Relaxed structures from a DFT study of an ordered monolayer of the phosphonic acid C12H27O3P (R-PO(OH)2 → RPO3H* + ½ H2, R = dodecyl) on bare Co(0001)

They can include metastable forms, forms that only their symmetry keeps from distorting, and reference structures, such as a clean host or a free molecule. Many lattices were held, and may come from another functional. Learned potentials proposed many of the starting structures, and made any amorphous part.

A slab (12 C, 16 Co, 26 H, 3 O and 1 P atoms, net moment 26.6 μB), relaxed in rev-vdW-DF2 with the first 8 atoms held:
58
Lattice="-4.9267 0 0 0 -4.2666 0 0 0 42" pbc="T T F"
Co -2.463 -2.844 1
Co 0 -2.844 1
Co -3.695 -0.711 1
Co -1.232 -0.711 1
Co -3.695 -3.555 3.001
Co -1.232 -3.555 3.001
Co -2.463 -1.422 3.001
Co 0 -1.422 3.001
Co -2.457 -2.853 5.024
Co -0.021 -2.831 5.048
Co -3.709 -0.717 5.014
Co -1.216 -0.699 5.055
Co -3.702 -3.563 6.92
Co -2.458 -1.421 6.909
Co -1.265 -3.545 7.04
Co -4.891 -1.42 7.023
O -1.432 -3.654 9.046
O -4.486 -1.14 8.953
H -1.662 -2.398 9.824
P -0.629 -0.469 9.828
O -1.641 -1.535 10.397
H -4.122 -3.191 10.848
C -4.826 -3.936 11.263
H -0.707 -3.365 11.754
H -3.356 -1.179 11.75
C -4.12 -0.582 12.269
H -4.846 -1.286 12.71
H -2.804 -3.261 12.914
C -3.452 -4.031 13.376
H -1.838 -1.143 13.763
H -4.223 -3.474 13.944
C -2.616 -0.605 14.339
H -3.248 -1.389 14.796
H -1.349 -3.242 14.978
C -1.951 -4.047 15.44
H -0.276 -1.103 15.779
H -2.734 -3.534 16.034
C -1.064 -0.6 16.374
H -1.661 -1.412 16.83
H -4.747 -3.22 17.021
C -0.411 -4.037 17.478
H -3.646 -1.076 17.814
H -1.2 -3.54 18.075
C -4.44 -0.583 18.41
H -0.102 -1.402 18.862
H -3.21 -3.197 19.065
C -3.799 -4.016 19.518
H -2.098 -1.039 19.875
H -4.597 -3.522 20.107
C -2.905 -0.554 20.46
H -3.491 -1.379 20.906
H -1.707 -3.154 21.122
C -2.285 -3.978 21.575
H -0.567 -0.999 21.972
H -3.095 -3.496 22.154
C -1.385 -0.504 22.522
H -1.951 -1.288 23.051
H -0.928 -4.117 23.282

A slab (12 C, 16 Co, 26 H, 3 O and 1 P atoms, net moment 26.9 μB), relaxed in rev-vdW-DF2 with the first 8 atoms held:
58
Lattice="2.4633 4.2666 0 -4.9267 0 0 0 0 42" pbc="T T F"
Co -2.463 1.422 1
Co 0 1.422 1
Co -1.232 3.555 1
Co 1.232 3.555 1
Co -3.695 0.711 3.001
Co -1.232 0.711 3.001
Co -2.463 2.844 3.001
Co 0 2.844 3.001
Co -2.477 1.413 5.044
Co 0.002 1.416 5.044
Co -1.219 3.553 5.03
Co 1.24 3.577 5.03
Co -2.46 2.839 6.926
Co 0.061 2.844 6.946
Co -3.736 0.659 7.01
Co -1.259 0.761 7.005
O -3.916 0.237 9.041
O -1.479 1.074 9.043
O 0.47 2.862 9.26
H -0.217 2.119 9.362
P -2.51 0.088 9.596
H -2.47 2.364 11.349
C -2.438 0.196 11.398
H 1.083 4.253 11.64
H -0.569 3.637 11.831
C -2.851 1.548 11.99
H -3.953 1.64 11.972
H -1.217 1.631 13.396
C -2.322 1.71 13.418
H -2.395 3.873 13.465
H -2.667 0.861 14.039
C -2.711 3.021 14.098
H 1.113 3.09 14.168
H -0.992 3.108 15.408
H 0.284 1.069 15.55
C -2.096 3.174 15.489
H -2.4 2.318 16.123
C -0.006 0.212 16.189
H -1.107 0.273 16.291
H -3.184 0.305 17.46
C -4.285 0.364 17.566
H 0.556 2.525 17.646
H -2.106 3.77 18.202
C 0.274 1.662 18.281
H -0.827 1.72 18.392
H -2.894 1.746 19.539
C 0.932 1.801 19.653
H 0.844 3.961 19.762
H -4.273 0.932 20.281
C 0.565 3.089 20.386
H -0.535 3.144 20.501
H -2.603 3.172 21.638
C 1.225 3.215 21.759
H -1.354 1.122 21.909
H 0.955 2.338 22.374
C -1.623 0.228 22.497
H -2.71 0.269 22.678
H -1.118 0.304 23.473

A slab (12 C, 16 Co, 26 H, 3 O and 1 P atoms, net moment 26.6 μB), relaxed in rev-vdW-DF2 with the first 8 atoms held:
58
Lattice="-4.9267 0 0 0 -4.2666 0 0 0 42" pbc="T T F"
Co -2.463 -2.844 1
Co 0 -2.844 1
Co -3.695 -0.711 1
Co -1.232 -0.711 1
Co -3.695 -3.555 3.001
Co -1.232 -3.555 3.001
Co -2.463 -1.422 3.001
Co 0 -1.422 3.001
Co -2.462 -2.854 5.032
Co -0.012 -2.839 5.047
Co -3.701 -0.71 5.015
Co -1.225 -0.7 5.046
Co -2.455 -1.423 6.916
Co -3.693 -3.578 6.965
Co -1.25 -3.519 7.027
Co -4.897 -1.412 6.979
O -4.129 -0.71 8.77
O -1.173 -3.385 9.073
H -1.23 -2.139 9.786
P -0.243 -0.148 9.771
O -1.123 -1.286 10.388
H -3.649 -2.895 10.711
C -4.353 -3.619 11.161
H -2.889 -0.885 11.609
H -0.194 -3.026 11.685
C -3.627 -0.272 12.145
H -4.349 -0.962 12.615
H -2.267 -2.968 12.737
C -2.915 -3.721 13.225
H -1.311 -0.85 13.592
H -3.662 -3.144 13.805
C -2.07 -0.297 14.178
H -2.702 -1.069 14.655
H -0.776 -2.94 14.776
C -1.378 -3.734 15.257
H -4.636 -0.801 15.583
H -2.144 -3.207 15.859
C -0.483 -0.286 16.185
H -1.078 -1.089 16.659
H -4.148 -2.907 16.797
C -4.735 -3.716 17.271
H -3.045 -0.76 17.594
H -0.585 -3.209 17.876
C -3.829 -0.26 18.195
H -4.415 -1.073 18.662
H -2.583 -2.874 18.823
C -3.171 -3.687 19.289
H -1.473 -0.715 19.638
H -3.959 -3.184 19.883
C -2.272 -0.223 20.228
H -2.857 -1.042 20.684
H -1.058 -2.825 20.867
C -1.639 -3.643 21.331
H -4.854 -0.674 21.726
H -2.442 -3.15 21.911
C -0.738 -0.168 22.278
H -1.307 -0.943 22.815
H -0.271 -3.778 23.03

A slab (12 C, 20 Co, 26 H, 3 O and 1 P atoms, net moment 33 μB), relaxed in rev-vdW-DF2 with the first 10 atoms held:
62
Lattice="-6.1583 -2.1333 0 0 -4.2666 0 0 0 42" pbc="T T F"
Co -3.695 -4.978 1
Co -4.927 -2.844 1
Co -2.463 -2.844 1
Co 0 -2.844 1
Co -1.232 -0.711 1
Co -4.927 -5.689 3.001
Co -3.695 -3.555 3.001
Co -1.232 -3.555 3.001
Co -2.463 -1.422 3.001
Co 0 -1.422 3.001
Co -3.684 -4.965 5.046
Co -4.912 -2.857 5.037
Co -0.007 -2.851 5.022
Co -1.231 -0.714 5.029
Co -2.472 -2.847 5.06
Co -4.919 -5.672 6.927
Co -6.15 -3.579 6.952
Co -1.201 -3.584 6.976
Co -2.452 -1.417 6.975
Co -3.722 -3.513 7.061
O -1.589 -0.668 8.689
O -3.514 -3.315 9.145
P -2.535 -4.336 9.771
H -3.525 -2.042 9.913
H -0.966 -2.755 10.471
O -3.349 -1.198 10.497
C -1.505 -3.552 11.014
H -6.048 -2.87 10.969
H -2.166 -3.052 11.743
C -0.508 -0.21 11.721
H -5.217 -5.058 12.062
H -1.054 -0.983 12.29
C -5.754 -5.816 12.656
H -4.195 -3.043 12.659
H -0.21 -3.13 13.393
C -4.735 -2.415 13.393
H -3.175 -5.196 13.5
H -5.258 -3.121 14.066
C -3.725 -1.594 14.194
H -2.203 -3.129 14.298
H -4.265 -5.189 14.89
C -2.73 -2.44 14.985
H -1.149 -0.967 15.049
H -3.28 -3.092 15.691
C -1.706 -1.61 15.757
H -0.186 -3.144 15.891
H -2.237 -0.915 16.435
H -5.296 -3.107 16.628
C -0.718 -2.448 16.567
C -5.858 -3.744 17.338
H -1.276 -3.089 17.276
H -4.338 -5.275 17.494
H -0.233 -0.91 18.007
C -4.874 -4.574 18.161
H -3.325 -3.073 18.207
H -5.436 -5.206 18.875
C -3.858 -3.724 18.924
H -2.28 -0.96 19.071
H -4.398 -3.04 19.604
C -2.842 -4.539 19.723
H -2.113 -3.885 20.229
H -3.337 -5.149 20.496

A slab (12 C, 20 Co, 26 H, 3 O and 1 P atoms, net moment 33 μB), relaxed in rev-vdW-DF2 with the first 10 atoms held:
62
Lattice="-6.1583 -2.1333 0 0 -4.2666 0 0 0 42" pbc="T T F"
Co -3.695 -4.978 1
Co -4.927 -2.844 1
Co -2.463 -2.844 1
Co 0 -2.844 1
Co -1.232 -0.711 1
Co -4.927 -5.689 3.001
Co -3.695 -3.555 3.001
Co -1.232 -3.555 3.001
Co -2.463 -1.422 3.001
Co 0 -1.422 3.001
Co -3.667 -4.99 5.028
Co -4.928 -2.858 5.015
Co -0.006 -2.843 5.034
Co -2.443 -2.833 5.05
Co -1.235 -0.713 5.083
Co -4.909 -5.697 6.907
Co -3.692 -3.563 6.925
Co -6.11 -3.555 6.996
Co -1.214 -3.551 6.998
Co -2.504 -1.428 7.076
O -1.052 -3.573 9.007
O -2.58 -1.326 9.162
O -6.118 -3.612 9.311
H -0.231 -2.493 9.296
P -1.308 -0.666 9.658
H -5.857 -5.346 11.384
C -1.276 -4.706 11.457
H -5.281 -2.722 11.623
H -2.111 -4.025 11.71
C -6.078 -6.284 11.925
H -1.498 -1.411 11.936
H -4.402 -4.554 13.216
C -5.978 -6.018 13.429
H -3.825 -1.936 13.481
H -0.601 -3.163 13.74
C -4.596 -5.473 13.803
H -0.02 -0.549 13.995
H -2.835 -3.711 15.018
C -4.411 -5.17 15.29
H -2.255 -1.093 15.286
C -3.018 -4.626 15.616
H -5.176 -4.439 15.619
H -4.595 -1.821 15.883
H -1.234 -2.855 16.815
C -2.809 -4.313 17.098
H -0.652 -0.236 17.083
C -1.415 -3.769 17.414
H -3.571 -3.581 17.431
H -2.989 -5.227 17.697
H -5.782 -4.137 18.625
H -5.21 -5.788 18.893
C -1.207 -3.456 18.896
C -5.972 -5.052 19.22
H -1.967 -2.72 19.224
H -1.395 -4.369 19.493
H -4.159 -3.292 20.444
H -3.599 -4.952 20.742
C -5.771 -4.741 20.704
C -4.371 -4.212 21.015
H -0.37 -1.869 21.026
H -5.964 -5.653 21.297
H -4.248 -3.98 22.084

A slab (12 C, 20 Co, 26 H, 3 O and 1 P atoms, net moment 33 μB), relaxed in rev-vdW-DF2 with the first 10 atoms held:
62
Lattice="-6.1583 -2.1333 0 0 -4.2666 0 0 0 42" pbc="T T F"
Co -3.695 -4.978 1
Co -4.927 -2.844 1
Co -2.463 -2.844 1
Co 0 -2.844 1
Co -1.232 -0.711 1
Co -4.927 -5.689 3.001
Co -3.695 -3.555 3.001
Co -1.232 -3.555 3.001
Co -2.463 -1.422 3.001
Co 0 -1.422 3.001
Co -6.147 -4.986 5.009
Co -4.905 -2.857 5.036
Co -1.236 -0.724 5.026
Co -3.67 -4.969 5.057
Co -2.479 -2.84 5.063
Co -4.937 -5.697 6.933
Co -6.151 -3.564 6.931
Co -1.206 -3.561 6.921
Co -2.429 -1.419 7.024
Co -3.723 -3.562 7.061
O -3.952 -3.385 9.047
O -2.237 -1.501 9.007
H -1.766 -4.602 9.678
P -2.812 -2.7 9.806
O -1.598 -3.664 10.106
H -4.8 -4.863 10.912
H -5.492 -2.199 11.128
C -3.349 -2.144 11.433
C -4.736 -5.773 11.535
H -2.564 -1.463 11.81
H -3.305 -3.043 12.075
H -1.028 -3.461 12.795
H -0.409 -1.805 12.754
C -5.046 -5.465 13.002
C -0.287 -2.783 13.26
H -4.292 -4.759 13.405
H -4.92 -2.129 13.592
H -2.728 -2.824 14.528
H -2.16 -1.154 14.671
C -0.586 -2.648 14.753
C -2.005 -2.178 15.066
H -6.013 -4.092 15.221
H -0.421 -3.631 15.237
H -4.467 -2.389 16.284
H -3.916 -5.001 16.572
C -2.329 -2.214 16.558
H -2.163 -3.242 16.935
C -3.758 -1.785 16.886
H -1.614 -1.573 17.11
H -0.082 -4.251 18.091
H -5.698 -4.739 18.435
C -4.103 -1.938 18.366
C -5.534 -5.799 18.712
H -3.94 -2.992 18.668
H -3.395 -1.341 18.974
H -1.875 -4.05 19.915
C -5.877 -6 20.188
H -1.337 -2.408 20.323
C -1.157 -3.477 20.526
H -5.703 -2.793 20.457
H -5.174 -5.412 20.808
H -1.393 -3.664 21.585

A slab (12 C, 24 Co, 26 H, 3 O and 1 P atoms, net moment 39.8 μB), relaxed in rev-vdW-DF2 with the first 12 atoms held:
66
Lattice="-1.2317 6.3999 0 -4.9267 0 0 0 0 42" pbc="T T F"
Co -4.927 1.422 1
Co -2.463 1.422 1
Co -3.695 3.555 1
Co -1.232 3.555 1
Co -4.927 5.689 1
Co -2.463 5.689 1
Co -3.695 0.711 3.001
Co -1.232 0.711 3.001
Co -4.927 2.844 3.001
Co -2.463 2.844 3.001
Co -3.695 4.978 3.001
Co -1.232 4.978 3.001
Co -4.928 1.431 5.023
Co -2.458 1.435 5.029
Co -3.692 3.535 5.049
Co -4.936 5.677 5.023
Co -2.449 5.677 5.029
Co -1.236 3.561 5.089
Co -3.679 0.704 6.918
Co -1.24 0.703 6.927
Co -3.688 4.987 6.919
Co -4.928 2.808 6.995
Co -2.474 2.834 7.045
Co -1.216 5.023 7.055
O -1.061 5.078 9.094
O -4.961 2.697 9.161
O -2.489 2.913 9.191
H -3.965 2.912 9.355
P -1.229 3.668 9.643
C -1.086 3.714 11.439
H -3.044 1.619 11.533
H -0.529 1.614 11.523
H -5.066 4.255 11.627
H -1.892 4.365 11.823
C -1.085 2.346 12.137
C -2.47 1.79 12.463
H -3.136 6.114 12.626
H -5.631 6.197 12.981
H -0.522 2.445 13.081
H -3.031 2.543 13.054
C -2.368 0.491 13.266
C -4.924 6.366 13.813
H -4.265 4.312 13.992
H -1.67 0.643 14.111
H -1.837 4.325 14.343
H -4.156 0.741 14.454
C -4.755 5.081 14.624
C -1.136 4.518 15.176
H -5.373 2.475 15.369
H -4.056 5.268 15.46
H -2.946 2.47 15.67
H -1.624 5.283 15.81
C -0.952 3.238 15.992
C -2.265 2.666 16.52
H -1.586 0.621 16.725
H -5.197 3.437 16.838
H -4.087 0.631 16.985
H -2.768 3.432 17.142
C -2.098 1.387 17.34
C -3.422 0.82 17.847
H -3.999 5.152 18.063
H -1.429 1.584 18.199
H -3.932 1.587 18.459
C -4.491 5.938 18.661
H -5.464 5.542 18.996
H -3.871 6.11 19.556

A slab (12 C, 24 Co, 26 H, 3 O and 1 P atoms, net moment 39.4 μB), relaxed in rev-vdW-DF2 with the first 12 atoms held:
66
Lattice="-7.39 0 0 0 -4.2666 0 0 0 42" pbc="T T F"
Co -4.927 -2.844 1
Co -2.463 -2.844 1
Co 0 -2.844 1
Co -6.158 -0.711 1
Co -3.695 -0.711 1
Co -1.232 -0.711 1
Co -6.158 -3.555 3.001
Co -3.695 -3.555 3.001
Co -1.232 -3.555 3.001
Co -4.927 -1.422 3.001
Co -2.463 -1.422 3.001
Co 0 -1.422 3.001
Co -4.935 -2.854 5.042
Co -2.459 -2.854 5.022
Co -3.693 -0.719 5.022
Co -1.214 -0.727 5.037
Co -7.37 -2.839 5.06
Co -6.175 -0.707 5.067
Co -1.25 -3.57 6.938
Co -4.898 -1.425 6.944
Co -6.122 -3.558 7.035
Co -3.663 -3.558 6.956
Co -2.475 -1.429 6.951
Co -0.032 -1.44 7.058
O -5.73 -3.801 8.97
O -0.066 -1.408 9.068
H -0.467 -2.607 9.814
P -6.791 -0.235 9.832
O -0.549 -3.523 10.295
H -4.638 -2.29 10.555
H -3.955 -0.671 10.759
C -4.626 -1.414 11.229
C -6.035 -0.819 11.359
H -6.734 -1.547 11.812
H -2.636 -3.264 11.935
H -6.015 -4.213 12.036
H -1.986 -1.64 12.147
C -2.679 -2.379 12.597
C -4.092 -1.802 12.609
H -4.779 -2.538 13.073
H -4.118 -0.914 13.271
H -0.778 -4.264 13.388
H -0.076 -2.654 13.592
C -0.799 -3.367 14.036
C -2.198 -2.755 13.999
H -2.916 -3.472 14.448
H -2.224 -1.859 14.65
H -6.29 -0.98 14.847
H -5.605 -3.627 15.035
C -0.336 -3.739 15.444
C -6.322 -0.075 15.486
H -1.055 -0.19 15.886
H -0.369 -2.841 16.091
H -4.398 -1.918 16.287
H -3.733 -0.293 16.481
C -4.439 -1.019 16.932
C -5.851 -0.434 16.896
H -6.559 -1.157 17.347
H -5.892 -3.797 17.535
H -2.472 -2.847 17.701
H -1.813 -1.22 17.983
C -3.96 -1.383 18.337
C -2.544 -1.959 18.351
H -4.664 -2.111 18.781
H -4.004 -0.486 18.982
H -2.234 -2.259 19.364

A slab (12 C, 24 Co, 26 H, 3 O and 1 P atoms, net moment 39.5 μB), relaxed in rev-vdW-DF2 with the first 12 atoms held:
66
Lattice="-7.39 0 0 0 -4.2666 0 0 0 42" pbc="T T F"
Co -4.927 -2.844 1
Co -2.463 -2.844 1
Co 0 -2.844 1
Co -6.158 -0.711 1
Co -3.695 -0.711 1
Co -1.232 -0.711 1
Co -6.158 -3.555 3.001
Co -3.695 -3.555 3.001
Co -1.232 -3.555 3.001
Co -4.927 -1.422 3.001
Co -2.463 -1.422 3.001
Co 0 -1.422 3.001
Co -2.447 -2.86 5.029
Co -4.931 -2.847 5.035
Co -3.696 -0.717 5.021
Co -1.217 -0.708 5.043
Co -0.012 -2.847 5.07
Co -6.163 -0.704 5.051
Co -3.695 -3.562 6.95
Co -2.48 -1.454 6.93
Co -1.269 -3.608 7.043
Co -6.125 -3.526 7.003
Co -7.372 -1.431 6.997
Co -4.89 -1.399 6.964
O -6.612 -2.146 8.779
O -1.116 -3.802 9.073
P -0.26 -2.721 9.78
H -1.284 -0.754 9.79
O -1.22 -1.63 10.361
H -5.502 -0.626 10.416
H -4.754 -3.301 10.579
C -5.444 -4.009 11.076
C -6.82 -3.358 11.247
H -0.135 -4.056 11.733
H -3.482 -1.631 11.79
H -6.735 -2.487 11.919
H -2.796 -0.021 11.983
C -3.503 -0.738 12.442
C -4.9 -0.129 12.454
H -5.605 -0.838 12.935
H -4.899 -3.497 13.103
H -1.624 -2.641 13.251
H -0.905 -1.038 13.432
C -3.026 -1.108 13.847
C -1.634 -1.736 13.888
H -3.752 -1.811 14.304
H -3.04 -0.205 14.489
H -7.134 -3.614 14.713
H -6.44 -1.997 14.893
C -7.162 -2.706 15.347
C -1.173 -2.096 15.3
H -1.895 -2.804 15.751
H -1.199 -1.19 15.936
H -5.239 -0.279 16.16
H -4.574 -2.92 16.354
C -5.283 -3.645 16.802
C -6.695 -3.059 16.759
H -0.015 -3.78 17.211
H -6.738 -2.154 17.395
H -3.319 -1.206 17.589
H -2.663 -3.844 17.869
C -4.812 -4.007 18.211
C -3.396 -0.316 18.235
H -5.518 -0.468 18.653
H -4.859 -3.109 18.854
H -3.092 -0.612 19.252
